Relaxed structures: P-3m1 SrZn2P2(0001) on P42/nmc ZrO2(101)

3 cells of SrZn2P2(0001) on 2 of ZrO2(101), with [01-10] along [010]; the film is strained by +3.6% and +2.1% in the plane and −1.5% along its normal. The learned potential PET-MAD placed the film on the substrate, for up to three pairs of terminations. DFT then relaxed up to 6 Å on each side of the interface, with the rest of the substrate held and the rest of the film rigid, and the same atoms of each slab alone.

The interface (56 O, 24 P, 12 Sr, 24 Zn and 28 Zr atoms), relaxed in r2SCAN+rVV10:
144
Lattice="-7.1917 0 0 -3.5958 -6.3232 0 0 0 60.48" pbc="T T F"
O -5.413 -0.567 6.624
O -1.818 -0.567 6.624
O -7.19 -4.065 6.839
O -3.594 -4.065 6.839
Zr -8.994 -5.008 7.453
Zr -5.399 -5.008 7.453
Zr -7.173 -1.747 7.57
Zr -3.577 -1.747 7.57
O -5.387 -2.622 8.142
O -1.791 -2.622 8.142
O -7.2 -6.211 8.401
O -3.604 -6.211 8.401
O -8.995 -4.787 9.537
O -5.399 -4.787 9.537
O -7.187 -2.025 9.805
O -3.591 -2.025 9.805
Zr -5.392 -2.908 10.398
Zr -1.796 -2.908 10.398
Zr -7.19 -6.034 10.452
Zr -3.594 -6.034 10.452
O -5.393 -0.58 11.024
O -1.797 -0.58 11.024
O -7.193 -4.152 11.304
O -3.597 -4.152 11.304
O -5.394 -2.713 12.487
O -1.798 -2.713 12.487
O -7.192 -6.301 12.782
O -3.596 -6.301 12.782
Zr -7.192 -3.995 13.374
Zr -3.596 -3.995 13.374
Zr -5.394 -0.834 13.374
Zr -1.798 -0.834 13.374
O -8.99 -4.852 13.966
O -5.394 -4.852 13.966
O -7.192 -2.117 14.261
O -3.596 -2.117 14.261
O -5.394 -0.668 15.445
O -1.798 -0.668 15.445
O -7.192 -4.256 15.74
O -3.596 -4.256 15.74
Zr -8.99 -5.112 16.332
Zr -5.394 -5.112 16.332
Zr -7.192 -1.951 16.332
Zr -3.596 -1.951 16.332
O -5.394 -2.807 16.924
O -1.798 -2.807 16.924
O -7.192 -0.072 17.219
O -3.596 -0.072 17.219
O -8.99 -4.946 18.403
O -5.394 -4.946 18.403
O -7.192 -2.211 18.698
O -3.596 -2.211 18.698
Zr -7.192 -6.229 19.29
Zr -3.596 -6.229 19.29
Zr -5.394 -3.067 19.29
Zr -1.798 -3.067 19.29
O -5.394 -0.762 19.882
O -1.798 -0.762 19.882
O -7.192 -4.35 20.177
O -3.596 -4.35 20.177
O -5.343 -2.868 21.352
O -1.756 -2.9 21.378
O -7.162 -0.243 21.642
O -3.671 -0.17 21.664
Zr -3.674 -4.151 22.22
Zr -7.235 -4.244 22.252
Zr -5.417 -1.059 22.261
Zr -1.829 -0.959 22.262
O -5.42 -5.096 22.477
O -9.087 -5.038 22.929
O -3.53 -2.26 23.15
O -7.056 -2.436 23.233
O -1.45 -0.644 24.262
O -5.34 -0.92 24.397
O -7.14 -4.902 24.622
O -3.872 -4.425 24.567
Zr -9.166 -5.193 25.034
Zr -3.8 -2.295 25.174
Zr -7.246 -1.972 25.196
O -1.805 -3.098 25.367
Zr -5.48 -5.425 25.646
O -5.611 -3.112 26.005
O -6.976 -0.065 26.186
O -3.134 -0.741 26.262
Zn -10.076 -5.662 28.145
Zn -6.381 -3.276 28.173
Zn -2.91 -1.262 28.178
P -8.832 -3.426 28.5
P -5.281 -5.425 28.564
P -5.252 -1.279 28.889
Sr -7.664 -5.469 30.63
Sr -4.025 -3.392 30.623
Sr -7.687 -1.296 30.631
P -10.063 -5.5 32.54
P -6.458 -3.386 32.541
P -2.869 -1.276 32.542
Zn -5.268 -5.496 33.192
Zn -8.863 -3.388 33.192
Zn -5.268 -1.28 33.192
Zn -10.053 -5.495 35.028
Zn -6.458 -3.387 35.028
Zn -2.862 -1.279 35.028
P -5.261 -5.495 35.677
P -8.856 -3.387 35.677
P -5.261 -1.279 35.677
Sr -7.66 -5.494 37.597
Sr -4.064 -3.387 37.597
Sr -7.66 -1.279 37.597
P -10.059 -5.493 39.518
P -6.463 -3.385 39.518
P -2.867 -1.277 39.518
Zn -5.268 -5.496 40.164
Zn -8.863 -3.388 40.164
Zn -5.268 -1.28 40.164
Zn -10.053 -5.495 42
Zn -6.458 -3.387 42
Zn -2.862 -1.279 42
P -5.261 -5.495 42.649
P -8.856 -3.387 42.649
P -5.261 -1.279 42.649
Sr -7.66 -5.494 44.569
Sr -4.064 -3.387 44.569
Sr -7.66 -1.279 44.569
P -10.059 -5.493 46.49
P -6.463 -3.385 46.49
P -2.867 -1.277 46.49
Zn -5.268 -5.496 47.136
Zn -8.863 -3.388 47.136
Zn -5.268 -1.28 47.136
Zn -10.053 -5.495 48.971
Zn -6.458 -3.387 48.971
Zn -2.862 -1.279 48.971
P -5.263 -5.495 49.617
P -8.859 -3.387 49.617
P -5.263 -1.279 49.617
Sr -7.668 -5.494 51.521
Sr -4.072 -3.386 51.521
Sr -7.668 -1.279 51.521
P -10.065 -5.494 53.547
P -6.469 -3.387 53.547
P -2.873 -1.279 53.547
Zn -5.273 -5.493 53.871
Zn -8.868 -3.385 53.871
Zn -5.273 -1.278 53.871

The strained slab of P-3m1 SrZn2P2(0001) alone (24 P, 12 Sr and 24 Zn atoms), relaxed in r2SCAN+rVV10:
60
Lattice="-7.1917 0 0 -3.5958 -6.3232 0 0 0 40.32" pbc="T T F"
Zn -10.039 -5.503 7.371
Zn -6.443 -3.396 7.371
Zn -2.847 -1.288 7.371
P -5.247 -5.505 7.694
P -8.843 -3.397 7.694
P -5.247 -1.289 7.694
Sr -7.642 -5.503 9.722
Sr -4.046 -3.395 9.722
Sr -7.642 -1.288 9.722
P -10.043 -5.504 11.625
P -6.447 -3.396 11.625
P -2.851 -1.288 11.625
Zn -5.252 -5.504 12.27
Zn -8.848 -3.396 12.27
Zn -5.252 -1.289 12.27
Zn -10.038 -5.503 14.106
Zn -6.442 -3.395 14.106
Zn -2.847 -1.287 14.106
P -5.245 -5.503 14.755
P -8.841 -3.395 14.755
P -5.245 -1.287 14.755
Sr -7.645 -5.503 16.675
Sr -4.049 -3.395 16.675
Sr -7.645 -1.287 16.675
P -10.043 -5.501 18.596
P -6.447 -3.393 18.596
P -2.852 -1.286 18.596
Zn -5.252 -5.504 19.242
Zn -8.848 -3.396 19.242
Zn -5.252 -1.289 19.242
Zn -10.038 -5.503 21.078
Zn -6.442 -3.395 21.078
Zn -2.847 -1.287 21.078
P -5.245 -5.503 21.727
P -8.841 -3.395 21.727
P -5.245 -1.287 21.727
Sr -7.645 -5.503 23.647
Sr -4.049 -3.395 23.647
Sr -7.645 -1.287 23.647
P -10.043 -5.501 25.568
P -6.447 -3.393 25.568
P -2.852 -1.286 25.568
Zn -5.252 -5.504 26.214
Zn -8.848 -3.396 26.214
Zn -5.252 -1.289 26.214
Zn -10.038 -5.503 28.05
Zn -6.442 -3.395 28.05
Zn -2.847 -1.287 28.05
P -5.248 -5.503 28.696
P -8.844 -3.395 28.696
P -5.248 -1.288 28.696
Sr -7.653 -5.503 30.599
Sr -4.057 -3.395 30.599
Sr -7.653 -1.287 30.599
P -10.05 -5.503 32.626
P -6.454 -3.395 32.626
P -2.858 -1.287 32.626
Zn -5.257 -5.501 32.949
Zn -8.853 -3.394 32.949
Zn -5.257 -1.286 32.949
